Relaxed structures from a DFT study of the gas-phase ligand exchange Pt(CH3)2(CO)2 + AlCl3 → Pt(CH3)Cl(CO)2 + Al(CH3)Cl2

They can include metastable forms and fragments. Learned potentials proposed many of the starting structures.

A free molecule (4 C, 6 H, 2 O and 1 Pt atoms, singlet), relaxed in ωB97X-D3(BJ):
13
pbc="F F F"
Pt -0.188 -0.068 0.574
C -1.03 0.265 -1.305
H -2.073 0.615 -1.292
H -0.429 1.001 -1.86
H -0.999 -0.684 -1.865
C 1.613 -0.056 -0.477
H 1.848 0.989 -0.739
H 1.503 -0.62 -1.416
H 2.475 -0.467 0.07
C 0.834 -0.4 2.195
O 1.483 -0.595 3.105
C -1.984 -0.013 1.318
O -3.053 0.034 1.693

The reactants' complex (1 Al, 4 C, 3 Cl, 6 H, 2 O and 1 Pt atoms, singlet), relaxed in ωB97X-D3(BJ):
17
pbc="F F F"
Pt -0.419 -0.605 0.33
C -1.213 0.207 -1.4
H -1.723 1.169 -1.236
H -0.465 0.341 -2.188
H -1.968 -0.524 -1.744
C 1.233 -1.155 -0.787
H 1.363 -0.545 -1.687
H 1.029 -2.197 -1.093
H 2.174 -1.141 -0.218
C 0.464 -1.498 1.899
O 0.982 -2.042 2.739
C -2.126 -0.062 1.244
O -3.115 0.229 1.699
Al 0.783 1.617 0.507
Cl 2.238 1.11 1.962
Cl 1.564 2.309 -1.314
Cl -0.802 2.787 1.288
